Relaxed structures from a DFT study of interstitial Cu at the As core of the Lomer edge dislocation in GaAs (F-43m)

They can include metastable forms and reference structures, such as a clean host or a free molecule. Learned potentials proposed many of the starting structures, and made any amorphous part.

The defect in the dipole's cell (As280CuGa280, charge -3), relaxed in r2SCAN:
561
Lattice="19.9079 -20.1493 -2.0116 19.9108 20.1493 1.9971 0 0 16.0337" pbc="T T T"
Ga 19.951 -17.994 -0.011
As 22.049 -16.56 -0.009
As 18.089 -16.486 -0.005
Ga 24.44 -12.286 -0.01
Ga 20.454 -12.239 -0.006
Ga 16.548 -12.146 -0.008
Ga 12.632 -11.985 -0.006
As 26.515 -10.894 -0.011
As 18.535 -10.753 -0.007
As 22.465 -10.805 -0.007
As 10.616 -10.675 -0.004
As 14.639 -10.68 -0.005
Ga 8.633 -6.674 -0.003
Ga 12.602 -6.674 -0.005
Ga 16.507 -6.562 -0.006
Ga 20.385 -6.471 -0.007
Ga 24.407 -6.46 -0.009
Ga 28.499 -6.399 -0.009
Ga 32.566 -6.409 -0.011
As 10.617 -5.363 -0.004
As 6.727 -5.222 -0.003
As 14.509 -5.224 -0.005
As 18.365 -5.036 -0.006
As 22.334 -5.024 -0.009
As 26.381 -4.975 -0.007
As 34.678 -4.984 -0.016
As 30.539 -4.903 -0.009
Ga 31.052 -1.303 -0.015
Ga 9.402 -1.237 -0.004
Ga 11.837 -1.238 -0.004
Ga 5.555 -0.818 -0.002
Ga 15.684 -0.819 -0.005
Ga 1.542 -0.731 0
Ga 19.698 -0.735 -0.008
Ga 23.741 -0.683 -0.006
Ga 37.304 -0.662 -0.016
Ga 27.838 -0.622 -0.011
Cu 33.446 -0.583 -0.017
As 19.549 -19.397 1.992
Ga 18.306 -15.083 1.997
Ga 22.262 -15.139 1.995
As 20.34 -13.658 1.999
As 24.35 -13.739 1.995
As 16.476 -13.519 1.998
Ga 18.539 -9.358 1.997
Ga 22.472 -9.358 1.997
Ga 26.512 -9.404 1.995
Ga 10.617 -9.333 2
Ga 14.631 -9.334 1.998
As 8.607 -8.016 2.001
As 12.627 -8.017 2
As 16.583 -7.932 1.999
As 20.48 -7.898 1.997
As 24.479 -7.927 1.995
As 28.511 -7.894 1.997
Ga 10.618 -4.03 2
Ga 6.844 -3.86 2.001
Ga 14.393 -3.861 2
Ga 18.172 -3.62 1.998
Ga 22.146 -3.589 1.994
Ga 26.241 -3.51 1.999
Ga 34.813 -3.513 1.983
Ga 30.578 -3.379 2.003
As 8.794 -2.512 2
As 12.443 -2.514 2.001
As 5.12 -2.212 2.002
As 16.117 -2.213 1.999
As 20.057 -2.142 1.996
As 24.068 -2.113 1.995
As 36.985 -2.109 1.979
As 28.231 -2.024 2.008
As 32.865 -1.992 1.971
Ga 8.187 1.911 2.002
Ga 13.051 1.91 2
Ga 4.058 2.104 2.004
Ga 17.179 2.103 1.997
Ga 21.193 2.153 1.999
Ga 25.095 2.22 1.987
Ga 35.957 2.206 1.955
Ga 28.773 2.692 2.008
Ga 32.26 2.655 1.976
As 10.619 3.103 2.001
As 6.246 3.468 2.002
As 14.991 3.468 1.999
As 19.096 3.588 2
As 23.047 3.669 1.996
As 26.749 3.944 2.003
As 34.286 3.92 1.992
As 30.53 4.268 1.995
Ga 8.606 7.715 2.001
Ga 12.634 7.715 2.001
Ga 16.707 7.861 2
Ga 20.686 7.916 1.996
Ga 24.59 8.013 1.997
Ga 28.51 8.167 1.994
As 10.619 9.235 2.001
As 14.634 9.252 2.002
As 18.677 9.348 1.997
As 22.604 9.404 1.997
As 26.502 9.473 1.995
Ga 24.64 13.59 1.995
Ga 16.743 13.687 1.999
Ga 20.761 13.682 1.997
As 18.813 15.127 1.998
As 22.782 15.115 1.996
Ga 19.944 -18 3.997
As 22.043 -16.563 3.998
As 18.081 -16.493 4.002
Ga 24.438 -12.287 3.999
Ga 20.453 -12.239 4.002
Ga 16.548 -12.144 4.001
Ga 12.632 -11.984 4.004
As 26.514 -10.896 3.998
As 18.535 -10.752 4.002
As 22.465 -10.805 4.001
As 10.616 -10.674 4.005
As 14.64 -10.679 4.004
Ga 8.633 -6.674 4.005
Ga 12.602 -6.674 4.004
Ga 16.506 -6.561 4.003
Ga 20.384 -6.471 4.001
Ga 24.401 -6.464 3.999
Ga 28.493 -6.396 4.003
Ga 32.569 -6.4 4.001
As 10.617 -5.363 4.005
As 6.727 -5.222 4.005
As 14.509 -5.224 4.004
As 18.364 -5.036 4.002
As 22.333 -5.024 3.999
As 26.376 -4.98 4.001
As 34.681 -4.98 3.992
As 30.53 -4.894 4.004
Ga 9.401 -1.237 4.004
Ga 11.836 -1.238 4.005
Ga 5.551 -0.818 4.006
Ga 15.685 -0.82 4.003
Ga 1.532 -0.734 4.006
Ga 19.701 -0.735 4
Ga 23.743 -0.694 4.001
Ga 37.301 -0.692 3.986
Ga 27.788 -0.628 3.995
Ga 33.242 -0.643 3.986
As 7.752 0.529 4.005
As 13.485 0.528 4.004
As 3.678 0.7 4.008
As 17.557 0.7 4
As 21.593 0.751 4.003
As 35.434 0.847 3.982
As 25.608 0.85 3.996
As 29.273 1.337 3.998
As 31.764 1.328 3.991
Ga 10.619 4.63 4.005
Ga 6.408 4.911 4.007
Ga 14.829 4.911 4.003
Ga 18.882 5.01 4.004
Ga 22.828 5.074 4
Ga 26.669 5.311 4.005
Ga 34.373 5.293 3.99
Ga 30.526 5.569 3.996
As 8.586 6.208 4.005
As 12.651 6.209 4.004
As 16.795 6.408 4.005
As 20.797 6.498 4.001
As 24.655 6.642 4.004
As 28.516 6.835 3.999
As 32.537 6.833 3.998
Ga 10.622 10.742 4.007
Ga 14.639 10.741 4.008
Ga 18.673 10.793 4.002
Ga 22.604 10.797 4.001
Ga 26.513 10.818 3.999
As 12.641 12.249 4.009
As 16.667 12.223 4.003
As 24.562 12.22 3.999
As 20.664 12.256 4.001
Ga 22.975 16.531 4
Ga 18.998 16.566 4
As 21.092 18.008 4
As 19.548 -19.399 6.004
Ga 18.303 -15.086 6.006
Ga 22.259 -15.141 6.003
As 20.338 -13.66 6.006
As 24.348 -13.741 6.002
As 16.475 -13.52 6.006
Ga 18.538 -9.358 6.006
Ga 22.471 -9.359 6.005
Ga 26.51 -9.406 6.003
Ga 10.617 -9.332 6.009
Ga 14.631 -9.333 6.007
As 8.607 -8.015 6.01
As 12.627 -8.016 6.008
As 16.583 -7.931 6.007
As 20.48 -7.897 6.005
As 24.478 -7.928 6.004
As 28.51 -7.896 6.005
Ga 10.618 -4.03 6.009
Ga 6.843 -3.859 6.01
Ga 14.393 -3.861 6.008
Ga 18.173 -3.62 6.006
Ga 22.148 -3.59 6.003
Ga 26.246 -3.517 6.005
Ga 34.81 -3.52 5.996
Ga 30.533 -3.379 6.001
As 8.793 -2.512 6.008
As 12.443 -2.514 6.009
As 5.118 -2.212 6.01
As 16.118 -2.213 6.007
As 20.059 -2.142 6.005
As 24.073 -2.117 6.007
As 36.981 -2.114 5.994
As 28.228 -2.009 6.001
As 32.827 -2.015 6.003
Ga 8.185 1.91 6.01
Ga 13.052 1.91 6.008
Ga 4.054 2.102 6.012
Ga 17.181 2.103 6.005
Ga 21.196 2.15 6.007
Ga 25.102 2.219 6.002
Ga 35.937 2.208 5.99
Ga 28.786 2.672 6.003
Ga 32.255 2.664 5.994
As 10.619 3.102 6.009
As 6.243 3.467 6.011
As 14.992 3.468 6.007
As 19.099 3.586 6.008
As 23.052 3.666 6.003
As 26.763 3.934 6.004
As 34.279 3.926 5.999
As 30.523 4.27 6.001
Ga 8.605 7.713 6.01
Ga 12.634 7.714 6.01
Ga 16.708 7.86 6.01
Ga 20.687 7.916 6.005
Ga 24.589 8.015 6.007
Ga 28.511 8.168 6.003
As 10.619 9.232 6.01
As 14.634 9.25 6.011
As 18.677 9.348 6.005
As 22.603 9.405 6.006
As 26.503 9.473 6.004
Ga 24.64 13.591 6.004
Ga 16.745 13.686 6.009
Ga 20.761 13.683 6.005
As 18.813 15.128 6.004
As 22.781 15.116 6.004
Ga 19.944 -18.001 8.01
As 22.043 -16.563 8.007
As 18.081 -16.492 8.011
Ga 24.438 -12.288 8.007
Ga 20.453 -12.24 8.009
Ga 16.548 -12.144 8.011
Ga 12.632 -11.984 8.013
As 26.513 -10.896 8.006
As 18.535 -10.752 8.009
As 22.464 -10.806 8.009
As 10.616 -10.674 8.013
As 14.639 -10.679 8.011
Ga 8.632 -6.673 8.014
Ga 12.602 -6.674 8.013
Ga 16.506 -6.561 8.012
Ga 20.384 -6.471 8.01
Ga 24.401 -6.464 8.008
Ga 28.494 -6.394 8.007
Ga 32.566 -6.399 8.006
As 10.617 -5.363 8.013
As 6.727 -5.222 8.014
As 14.508 -5.224 8.012
As 18.365 -5.036 8.011
As 22.333 -5.024 8.008
As 26.377 -4.978 8.01
As 34.679 -4.98 8.002
As 30.531 -4.881 8.008
Ga 9.4 -1.236 8.013
Ga 11.836 -1.237 8.013
Ga 5.549 -0.819 8.015
Ga 15.686 -0.82 8.011
Ga 1.532 -0.736 8.017
Ga 19.701 -0.736 8.009
Ga 23.745 -0.695 8.011
Ga 37.306 -0.697 8.001
Ga 27.794 -0.63 8.006
Ga 33.246 -0.632 8.005
As 7.75 0.529 8.014
As 13.486 0.528 8.012
As 3.676 0.699 8.016
As 17.558 0.7 8.009
As 21.594 0.75 8.012
As 25.611 0.848 8.007
As 35.435 0.84 8.004
As 29.274 1.337 8.009
As 31.765 1.332 8.004
Ga 10.619 4.629 8.014
Ga 6.406 4.91 8.015
Ga 14.83 4.91 8.011
Ga 18.884 5.009 8.012
Ga 22.831 5.073 8.008
Ga 26.675 5.303 8.009
Ga 34.371 5.294 8.004
Ga 30.525 5.566 8.006
As 8.586 6.207 8.014
As 12.651 6.208 8.013
As 16.797 6.407 8.013
As 20.8 6.496 8.008
As 24.661 6.637 8.009
As 28.516 6.835 8.007
As 32.535 6.833 8.006
Ga 10.622 10.741 8.014
Ga 14.638 10.741 8.015
Ga 18.673 10.792 8.01
Ga 22.603 10.799 8.009
Ga 26.513 10.818 8.008
As 16.668 12.222 8.012
As 24.562 12.221 8.008
As 12.639 12.251 8.015
As 20.662 12.257 8.009
Ga 22.973 16.531 8.008
Ga 18.998 16.561 8.009
As 21.088 18.008 8.009
As 19.549 -19.398 10.015
Ga 18.306 -15.083 10.016
Ga 22.261 -15.139 10.011
As 20.34 -13.658 10.013
As 24.349 -13.74 10.01
As 16.476 -13.519 10.014
Ga 18.538 -9.359 10.014
Ga 22.471 -9.36 10.013
Ga 26.511 -9.405 10.009
Ga 10.617 -9.333 10.018
Ga 14.631 -9.334 10.016
As 8.607 -8.016 10.018
As 12.627 -8.017 10.017
As 16.582 -7.932 10.015
As 20.479 -7.898 10.014
As 24.478 -7.928 10.012
As 28.511 -7.895 10.01
Ga 10.618 -4.029 10.018
Ga 6.843 -3.859 10.018
Ga 14.393 -3.861 10.016
Ga 18.173 -3.62 10.015
Ga 22.148 -3.59 10.013
Ga 26.247 -3.516 10.015
Ga 34.81 -3.52 10.009
Ga 30.533 -3.379 10.014
As 8.794 -2.512 10.017
As 12.443 -2.514 10.017
As 5.118 -2.212 10.019
As 16.118 -2.213 10.016
As 20.058 -2.141 10.013
As 24.074 -2.116 10.017
As 36.981 -2.114 10.008
As 28.229 -2.009 10.011
As 32.828 -2.015 10.007
Ga 8.185 1.91 10.018
Ga 13.052 1.91 10.016
Ga 4.053 2.102 10.021
Ga 17.18 2.103 10.014
Ga 21.196 2.151 10.016
Ga 25.101 2.22 10.012
Ga 35.938 2.208 10.018
Ga 28.786 2.672 10.016
Ga 32.255 2.663 10.015
As 10.618 3.101 10.017
As 6.243 3.467 10.019
As 14.992 3.467 10.015
As 19.099 3.586 10.017
As 23.051 3.667 10.012
As 26.763 3.934 10.013
As 34.278 3.926 10.009
As 30.524 4.269 10.012
Ga 8.605 7.713 10.017
Ga 12.634 7.713 10.017
Ga 16.708 7.86 10.017
Ga 20.688 7.915 10.012
Ga 24.589 8.015 10.011
Ga 28.511 8.168 10.011
As 10.619 9.232 10.018
As 14.634 9.251 10.018
As 18.678 9.346 10.013
As 22.603 9.405 10.012
As 26.503 9.473 10.011
Ga 24.639 13.591 10.012
Ga 16.746 13.686 10.015
Ga 20.761 13.682 10.014
As 18.812 15.128 10.015
As 22.781 15.116 10.013
Ga 19.951 -17.994 12.019
As 22.049 -16.56 12.015
As 18.089 -16.486 12.017
Ga 24.439 -12.287 12.015
Ga 20.453 -12.239 12.018
Ga 16.548 -12.146 12.02
Ga 12.632 -11.985 12.022
As 26.514 -10.896 12.013
As 18.535 -10.753 12.018
As 22.465 -10.805 12.018
As 10.616 -10.675 12.021
As 14.639 -10.68 12.02
Ga 8.633 -6.674 12.022
Ga 12.602 -6.674 12.021
Ga 16.506 -6.562 12.02
Ga 20.384 -6.471 12.018
Ga 24.402 -6.464 12.015
Ga 28.495 -6.393 12.012
Ga 32.568 -6.398 12.011
As 10.617 -5.363 12.021
As 6.727 -5.222 12.022
As 14.509 -5.224 12.02
As 18.364 -5.036 12.019
As 22.333 -5.024 12.017
As 26.376 -4.98 12.018
As 34.682 -4.981 12.013
As 30.532 -4.89 12.014
Ga 9.401 -1.237 12.021
Ga 11.836 -1.238 12.022
Ga 5.551 -0.819 12.024
Ga 15.685 -0.82 12.02
Ga 1.533 -0.734 12.026
Ga 19.7 -0.735 12.018
Ga 23.743 -0.693 12.021
Ga 37.302 -0.693 12.016
Ga 27.787 -0.628 12.018
Ga 33.247 -0.642 12.023
As 7.751 0.529 12.023
As 13.485 0.528 12.021
As 3.678 0.7 12.025
As 17.557 0.7 12.018
As 21.592 0.752 12.021
As 35.436 0.847 12.026
As 25.607 0.852 12.017
As 29.272 1.338 12.02
As 31.763 1.326 12.017
Ga 10.619 4.629 12.021
Ga 6.407 4.91 12.023
Ga 14.829 4.911 12.02
Ga 18.882 5.01 12.02
Ga 22.829 5.074 12.016
Ga 26.669 5.311 12.013
Ga 34.373 5.293 12.017
Ga 30.527 5.568 12.017
As 8.586 6.207 12.022
As 12.651 6.208 12.021
As 16.795 6.408 12.021
As 20.798 6.498 12.016
As 24.655 6.642 12.014
As 28.516 6.835 12.015
As 32.537 6.833 12.014
Ga 10.622 10.741 12.022
Ga 14.638 10.741 12.021
Ga 18.674 10.792 12.017
Ga 22.604 10.797 12.017
Ga 26.513 10.818 12.016
As 16.668 12.221 12.018
As 24.562 12.22 12.016
As 12.64 12.251 12.021
As 20.664 12.256 12.018
Ga 22.974 16.531 12.017
Ga 18.998 16.561 12.021
As 21.088 18.008 12.019
As 19.565 -19.395 14.021
Ga 18.308 -15.083 14.023
Ga 22.263 -15.138 14.02
As 20.341 -13.657 14.023
As 24.351 -13.739 14.019
As 16.474 -13.522 14.023
Ga 18.539 -9.359 14.022
Ga 22.472 -9.359 14.022
Ga 26.512 -9.404 14.017
Ga 10.617 -9.333 14.026
Ga 14.631 -9.335 14.024
As 8.607 -8.016 14.027
As 12.627 -8.017 14.025
As 16.583 -7.932 14.024
As 20.48 -7.898 14.022
As 24.48 -7.926 14.021
As 28.512 -7.894 14.017
Ga 10.618 -4.03 14.026
Ga 6.844 -3.86 14.026
Ga 14.393 -3.861 14.025
Ga 18.172 -3.621 14.023
Ga 22.146 -3.589 14.021
Ga 26.241 -3.509 14.02
Ga 34.819 -3.513 14.02
Ga 30.58 -3.371 14.015
As 8.794 -2.512 14.025
As 12.443 -2.514 14.025
As 5.121 -2.212 14.028
As 16.117 -2.213 14.024
As 20.057 -2.142 14.022
As 24.068 -2.112 14.027
As 36.989 -2.11 14.022
As 28.23 -2.023 14.004
As 32.875 -1.991 14.036
Ga 8.187 1.911 14.026
Ga 13.051 1.91 14.025
Ga 4.058 2.104 14.029
Ga 17.179 2.103 14.022
Ga 21.193 2.153 14.024
Ga 25.094 2.22 14.027
Ga 28.772 2.692 14.011
Ga 32.26 2.654 14.031
As 10.619 3.103 14.026
As 6.246 3.468 14.027
As 14.991 3.468 14.024
As 19.096 3.588 14.025
As 23.047 3.67 14.02
As 26.749 3.945 14.015
As 34.286 3.92 14.015
As 30.53 4.267 14.018
Ga 8.605 7.713 14.025
Ga 12.634 7.714 14.025
Ga 16.708 7.861 14.025
Ga 20.687 7.916 14.021
Ga 24.59 8.013 14.021
Ga 28.51 8.167 14.02
As 10.619 9.233 14.025
As 14.634 9.251 14.026
As 18.677 9.347 14.022
As 22.604 9.404 14.021
As 26.503 9.472 14.02
Ga 24.64 13.59 14.02
Ga 16.746 13.685 14.021
Ga 20.762 13.682 14.022
As 18.814 15.127 14.025
As 22.782 15.115 14.021
Ga 35.957 2.207 14.054
As 7.754 0.529 16.031
As 13.485 0.529 16.029
As 3.685 0.7 16.033
As 17.556 0.701 16.026
As 21.588 0.753 16.029
As 35.426 0.839 16.021
As 25.61 0.851 16.024
As 31.805 1.291 16.02
As 29.266 1.391 16.027
Ga 10.619 4.63 16.03
Ga 6.408 4.911 16.032
Ga 14.829 4.911 16.028
Ga 18.882 5.01 16.029
Ga 22.828 5.074 16.025
Ga 26.672 5.306 16.026
Ga 34.369 5.289 16.021
Ga 30.524 5.564 16.023
As 8.587 6.208 16.031
As 12.651 6.209 16.03
As 16.795 6.409 16.03
As 20.797 6.498 16.025
As 24.658 6.639 16.026
As 28.516 6.834 16.024
As 32.535 6.83 16.022
Ga 10.622 10.742 16.029
Ga 14.638 10.741 16.029
Ga 18.673 10.793 16.026
Ga 22.604 10.797 16.026
Ga 26.513 10.817 16.024
As 12.641 12.249 16.027
As 16.667 12.223 16.027
As 24.562 12.22 16.024
As 20.664 12.256 16.026
Ga 22.976 16.53 16.025
Ga 19.001 16.565 16.029
As 21.093 18.009 16.028
